Relaxed structures from a DFT study of these cases:
- MoO2Br2 adsorbed on a full inhibitor layer of (dimethylamino)trimethylsilane (bound by SiMe3(NMe2) + H* → SiC3H9* + C2H7N; 2.7 per nm²) on amorphous Al2O3 with 7.2 OH per nm²
- the reaction O-H* + MoO2Br2 → O-MoO2Br* + HBr at a full inhibitor layer of (dimethylamino)trimethylsilane (bound by SiMe3(NMe2) + H* → SiC3H9* + C2H7N; 2.7 per nm²) on amorphous Al2O3 with 7.2 OH per nm²
- the reaction MoO2Br2 → MoO2Br* + Br* at a full inhibitor layer of (dimethylamino)trimethylsilane (bound by SiMe3(NMe2) + H* → SiC3H9* + C2H7N; 2.7 per nm²) on amorphous Al2O3 with 7.2 OH per nm²
- the reaction O-[C3H9Si]* + MoO2Br2 → O-MoOBr2(O[C3H9Si])* at a full inhibitor layer of (dimethylamino)trimethylsilane (bound by SiMe3(NMe2) + H* → SiC3H9* + C2H7N; 2.7 per nm²) on amorphous Al2O3 with 7.2 OH per nm²
- MoO2Br2 adsorbed on a full inhibitor layer of (dimethylamino)trimethylsilane (bound by SiMe3(NMe2) + H* → SiC3H9* + C2H7N; 2.7 per nm²), less one molecule per cell, on amorphous Al2O3 with 7.2 OH per nm²
- the reaction O-H* + MoO2Br2 → O-MoO2Br* + HBr at a full inhibitor layer of (dimethylamino)trimethylsilane (bound by SiMe3(NMe2) + H* → SiC3H9* + C2H7N; 2.7 per nm²), less one molecule per cell, on amorphous Al2O3 with 7.2 OH per nm²
- the reaction O-[C3H9Si]* + MoO2Br2 → O-MoO2Br* + [C3H9Si]Br at a full inhibitor layer of (dimethylamino)trimethylsilane (bound by SiMe3(NMe2) + H* → SiC3H9* + C2H7N; 2.7 per nm²), less one molecule per cell, on amorphous Al2O3 with 7.2 OH per nm²

They can include metastable forms and reference structures, such as a clean host or a free molecule. Learned potentials proposed many of the starting structures, and made any amorphous part.

A slab (Al36C6H30O61Si2), relaxed in r2SCAN+rVV10 with the first 52 atoms held:
135
Lattice="10.3634 0 0 -0.0736 10.699 0 0 0 27.5" pbc="T T F"
H 0.559 4.656 6
H 9.607 0.713 6.199
H 5.632 10.403 6.731
O 0.467 5.129 6.829
O 9.748 10.666 6.761
H 9.216 6.821 7.071
O 5.081 10.394 7.52
H 5.85 3.325 7.611
H 1.074 0.032 7.696
O 8.667 6.339 7.703
O 9.895 2.857 7.856
O 7.309 9.059 7.923
O 7.394 1.112 8.008
O 5.21 2.731 8.013
O 2.407 3.369 8.13
Al 9.449 4.684 8.081
Al 1.776 5.05 8.104
O 2.843 6.349 8.106
Al 8.641 10.293 8.097
O 1.708 0.529 8.281
Al 1.059 2.227 8.485
Al 5.694 1.061 8.626
O 7.882 4.029 8.639
O 9.609 8.793 8.656
Al 8.473 2.212 8.85
Al 5.698 9.097 8.78
Al 8.071 7.672 8.858
O 3.776 9.044 9.201
Al 3.864 3.176 9.336
O 0.419 4.942 9.326
O 9.387 0.712 9.424
Al 3.141 7.388 9.432
O 4.031 1.361 9.509
O 6.329 7.542 9.528
Al 2.936 10.63 9.5
O 5.972 10.427 9.972
Al 6.879 4.149 10.114
O 0.801 2.328 10.245
O 5.134 4.168 10.174
Al 10.305 8.272 10.16
O 1.593 7.613 10.329
O 9.011 7.104 10.36
O 7.605 2.534 10.503
O 2.728 4.054 10.619
Al 0.226 0.58 10.739
O 4.096 6.629 10.674
Al 0.954 4.024 10.781
O 1.936 10.629 10.955
O 7.274 5.504 11.122
Al 5.875 6.843 11.183
O 9.971 9.604 11.252
Al 4.009 4.947 11.604
Al 5.879 10.122 11.641
Al 8.893 5.927 11.702
O 10.065 4.551 11.953
Al 8.006 1.817 12.091
Al 1.993 7.276 12.081
O 9.727 1.312 12.204
O 6.368 8.455 12.198
O 4.38 10.544 12.5
O 6.87 0.558 12.58
O 2.479 5.65 12.568
O 5.236 5.975 12.621
O 0.281 7.435 12.668
Al 2.546 10.395 12.687
O 4.495 3.598 12.803
Al 10.098 9.138 12.902
O 2.746 8.53 13.072
O 7.608 3.122 13.176
O 2.299 1.438 13.298
O 8.624 5.928 13.508
O 0.889 10.236 13.526
Al 0.375 1.221 13.716
Al 3.507 2.546 13.789
Al 6.013 3.342 13.807
Al 9.699 4.342 13.824
Al 7.072 8.522 13.878
Al 5.357 0.235 14.039
O 8.823 8.612 13.963
Al 2.259 5.395 14.302
Al 5.143 6.158 14.324
O 0.22 2.886 14.359
Al 9.957 7.045 14.448
O 5.058 1.914 14.497
O 0.556 5.522 14.534
H 1.621 3.336 14.833
O 2.581 3.709 14.792
O 6.502 7.154 14.805
O 6.623 10.004 14.791
O 6.036 4.726 14.928
O 3.498 6.553 14.88
Al 2.85 8.344 14.946
O 3.888 9.999 14.908
O 9.428 0.836 14.95
Al 7.652 5.624 15.091
O 0.987 8.044 15.188
O 8.651 4.155 15.353
Al 8.036 10.662 15.702
Al 9.27 2.514 15.78
O 8.86 6.751 15.941
H 3.904 10.078 15.878
H 0.817 8.374 16.08
O 7.645 1.611 16.33
H 8.537 7.603 16.293
O 3.059 8.603 16.691
O 8.406 9.442 16.859
H 7.089 1.868 17.065
H 0.949 5.515 17.053
O 10.226 2.56 17.212
H 2.915 7.882 17.305
H 2.375 4.502 17.371
C 1.46 4.911 17.809
H 0.109 7.666 18.288
Si 0.315 3.552 18.415
H 8.658 4.95 18.361
H 0.716 9.331 18.406
Si 8.594 9.257 18.484
H 1.746 5.568 18.635
H 7.502 7.03 18.586
H 6.328 8.327 18.83
C -0.036 8.632 18.784
H 8.996 0.975 18.891
C 9.163 4.377 19.144
C 7.344 7.999 19.065
C 8.38 0.191 19.34
H 7.331 0.493 19.269
H 2.072 2.041 19.282
H 8.456 3.645 19.542
C 1.212 2.557 19.718
H 0.163 8.477 19.848
H 9.411 5.072 19.951
H 7.404 7.839 20.144
H 0.565 1.798 20.163
H 8.626 0.133 20.404
H 1.581 3.195 20.525

A slab (Al36Br2C6H30MoO63Si2), relaxed in r2SCAN+rVV10 with the first 52 atoms held:
140
Lattice="10.3634 0 0 -0.0736 10.699 0 0 0 27.5" pbc="T T F"
H 0.559 4.656 6
H 9.607 0.713 6.199
H 5.632 10.403 6.731
O 0.467 5.129 6.829
O 9.748 10.666 6.761
H 9.216 6.821 7.071
O 5.081 10.394 7.52
H 5.85 3.325 7.611
H 1.074 0.032 7.696
O 8.667 6.339 7.703
O 9.895 2.857 7.856
O 7.309 9.059 7.923
O 7.394 1.112 8.008
O 5.21 2.731 8.013
O 2.407 3.369 8.13
Al 9.449 4.684 8.081
Al 1.776 5.05 8.104
O 2.843 6.349 8.106
Al 8.641 10.293 8.097
O 1.708 0.529 8.281
Al 1.059 2.227 8.485
Al 5.694 1.061 8.626
O 7.882 4.029 8.639
O 9.609 8.793 8.656
Al 8.473 2.212 8.85
Al 5.698 9.097 8.78
Al 8.071 7.672 8.858
O 3.776 9.044 9.201
Al 3.864 3.176 9.336
O 0.419 4.942 9.326
O 9.387 0.712 9.424
Al 3.141 7.388 9.432
O 4.031 1.361 9.509
O 6.329 7.542 9.528
Al 2.936 10.63 9.5
O 5.972 10.427 9.972
Al 6.879 4.149 10.114
O 0.801 2.328 10.245
O 5.134 4.168 10.174
Al 10.305 8.272 10.16
O 1.593 7.613 10.329
O 9.011 7.104 10.36
O 7.605 2.534 10.503
O 2.728 4.054 10.619
Al 0.226 0.58 10.739
O 4.096 6.629 10.674
Al 0.954 4.024 10.781
O 1.936 10.629 10.955
O 7.274 5.504 11.122
Al 5.875 6.843 11.183
O 9.971 9.604 11.252
Al 4.009 4.947 11.604
Al 5.907 10.118 11.631
Al 8.888 5.93 11.704
O 10.07 4.564 11.965
Al 8.012 1.817 12.093
Al 1.987 7.284 12.077
O 9.728 1.306 12.212
O 6.379 8.443 12.179
O 4.396 10.547 12.435
O 6.894 0.546 12.58
O 2.46 5.653 12.558
O 5.237 5.971 12.618
O 0.284 7.464 12.705
Al 2.569 10.409 12.725
O 4.469 3.615 12.82
Al 10.087 9.168 12.909
O 2.768 8.513 13.056
O 2.256 1.5 13.209
O 7.597 3.099 13.207
O 8.629 5.948 13.515
O 0.9 10.239 13.542
Al 0.392 1.222 13.723
Al 3.463 2.559 13.796
Al 5.99 3.346 13.806
Al 9.71 4.382 13.838
Al 7.055 8.52 13.857
Al 5.29 0.252 13.998
O 8.807 8.658 13.988
Al 2.255 5.421 14.29
Al 5.133 6.151 14.32
O 0.147 2.878 14.374
O 5.025 1.921 14.488
Al 9.97 7.08 14.474
O 0.557 5.543 14.572
O 3.613 10.189 14.723
O 2.567 3.744 14.804
O 6.496 7.153 14.785
O 6.504 9.975 14.76
O 9.378 0.788 14.939
H 1.639 3.362 14.892
O 6.034 4.728 14.933
O 3.495 6.557 14.869
Al 2.858 8.382 14.922
Al 7.64 5.653 15.095
O 1.011 8.069 15.234
O 8.643 4.191 15.373
H 3.274 10.655 15.51
Al 9.137 2.496 15.65
Al 7.931 10.656 15.658
O 8.853 6.79 15.943
O 2.073 1.208 16.127
H 0.853 8.39 16.132
O 7.539 1.65 16.185
H 8.524 7.625 16.324
O 3.26 8.628 16.613
H 6.838 1.954 16.766
O 8.136 9.528 16.953
O 10.11 2.427 17.169
H 3.141 7.897 17.221
H 5.685 7.556 17.259
H 5.22 10.601 17.357
Mo 1.312 1.652 17.607
H 7.835 3.72 17.873
H 0.135 4.956 17.965
H 7.13 6.814 17.988
C 6.369 7.589 18.11
Si 7.145 9.283 18.255
C 5.77 10.555 18.302
O 2.32 2.768 18.37
H 6.207 0.851 18.571
H 9.797 6.458 18.565
H 6.792 4.817 18.79
C 7.515 4.004 18.877
C 10.228 5.5 18.872
Br 1.08 10.293 18.865
H 5.799 7.35 19.012
H 5.036 10.271 19.062
H 7.015 3.156 19.348
H 0.77 5.694 19.45
C 8.11 9.375 19.843
Si 8.993 4.543 19.878
H 8.916 8.638 19.875
H 8.558 10.361 19.989
Br 10.003 2.653 20.61
H 7.447 9.182 20.692
H 7.96 6.402 21.098
C 8.459 5.475 21.395
H 7.757 4.889 21.992
H 9.309 5.736 22.028

A slab (Al36BrC3H21MoO63Si), relaxed in r2SCAN+rVV10 with the first 52 atoms held:
126
Lattice="10.3634 0 0 -0.0736 10.699 0 0 0 27.5" pbc="T T F"
H 0.559 4.656 6
H 9.607 0.713 6.199
H 5.632 10.403 6.731
O 0.467 5.129 6.829
O 9.748 10.666 6.761
H 9.216 6.821 7.071
O 5.081 10.394 7.52
H 5.85 3.325 7.611
H 1.074 0.032 7.696
O 8.667 6.339 7.703
O 9.895 2.857 7.856
O 7.309 9.059 7.923
O 7.394 1.112 8.008
O 5.21 2.731 8.013
O 2.407 3.369 8.13
Al 9.449 4.684 8.081
Al 1.776 5.05 8.104
O 2.843 6.349 8.106
Al 8.641 10.293 8.097
O 1.708 0.529 8.281
Al 1.059 2.227 8.485
Al 5.694 1.061 8.626
O 7.882 4.029 8.639
O 9.609 8.793 8.656
Al 8.473 2.212 8.85
Al 5.698 9.097 8.78
Al 8.071 7.672 8.858
O 3.776 9.044 9.201
Al 3.864 3.176 9.336
O 0.419 4.942 9.326
O 9.387 0.712 9.424
Al 3.141 7.388 9.432
O 4.031 1.361 9.509
O 6.329 7.542 9.528
Al 2.936 10.63 9.5
O 5.972 10.427 9.972
Al 6.879 4.149 10.114
O 0.801 2.328 10.245
O 5.134 4.168 10.174
Al 10.305 8.272 10.16
O 1.593 7.613 10.329
O 9.011 7.104 10.36
O 7.605 2.534 10.503
O 2.728 4.054 10.619
Al 0.226 0.58 10.739
O 4.096 6.629 10.674
Al 0.954 4.024 10.781
O 1.936 10.629 10.955
O 7.274 5.504 11.122
Al 5.875 6.843 11.183
O 9.971 9.604 11.252
Al 4.009 4.947 11.604
Al 5.903 10.119 11.632
Al 8.889 5.929 11.703
O 10.067 4.559 11.963
Al 8.011 1.816 12.092
Al 1.989 7.284 12.076
O 9.728 1.308 12.213
O 6.377 8.445 12.181
O 4.395 10.55 12.442
O 6.892 0.547 12.58
O 2.463 5.655 12.558
O 5.238 5.969 12.617
O 0.283 7.46 12.698
Al 2.567 10.408 12.724
O 4.472 3.609 12.816
Al 10.089 9.164 12.907
O 2.765 8.517 13.057
O 2.259 1.494 13.221
O 7.599 3.104 13.2
O 8.626 5.944 13.513
O 0.897 10.239 13.542
Al 0.387 1.22 13.725
Al 3.469 2.558 13.8
Al 5.992 3.35 13.801
Al 9.703 4.373 13.835
Al 7.056 8.523 13.858
Al 5.296 0.251 14.004
O 8.807 8.655 13.981
Al 2.254 5.423 14.291
Al 5.135 6.153 14.318
O 0.157 2.877 14.383
O 5.033 1.922 14.492
Al 9.968 7.072 14.465
O 0.555 5.537 14.56
O 3.629 10.175 14.742
O 2.561 3.744 14.793
O 6.497 7.155 14.785
O 6.516 9.98 14.766
H 1.624 3.365 14.855
O 6.035 4.729 14.93
O 3.498 6.561 14.868
Al 2.857 8.382 14.927
O 9.386 0.795 14.954
Al 7.643 5.652 15.098
O 1.009 8.062 15.219
O 8.638 4.182 15.369
H 3.301 10.64 15.535
Al 9.145 2.501 15.675
Al 7.946 10.647 15.671
O 8.862 6.783 15.937
H 0.867 8.337 16.134
O 2.164 1.226 16.19
O 7.565 1.637 16.233
H 8.54 7.617 16.326
O 3.214 8.612 16.634
H 6.83 1.95 16.763
O 8.172 9.489 16.937
O 10.141 2.45 17.183
H 3.164 7.85 17.215
H 5.868 7.383 17.274
H 5.206 10.391 17.417
Mo 1.412 1.842 17.611
H 7.274 6.7 18.135
O 2.349 3.12 18.191
C 6.503 7.475 18.159
Si 7.225 9.197 18.264
C 5.805 10.417 18.332
H 6.217 0.739 18.529
H 5.879 7.283 19.036
H 5.126 10.148 19.145
Br 1.315 0.093 19.262
H 9.1 8.658 19.793
C 8.244 9.337 19.814
H 8.629 10.35 19.952
H 7.641 9.086 20.69

A molecule (BrC3H9Si), relaxed in r2SCAN+rVV10:
14
BrC3H9Si
Si 0.156 -0.35 0.077
C -0.271 0.439 1.706
H -0.996 -0.161 2.257
H 0.616 0.556 2.331
H -0.705 1.429 1.543
C 1.438 0.633 -0.843
H 2.341 0.759 -0.245
H 1.051 1.627 -1.085
H 1.716 0.141 -1.776
C -1.361 -0.635 -0.96
H -1.109 -1.129 -1.899
H -1.843 0.318 -1.196
H -2.085 -1.26 -0.434
Br 1.051 -2.366 0.523
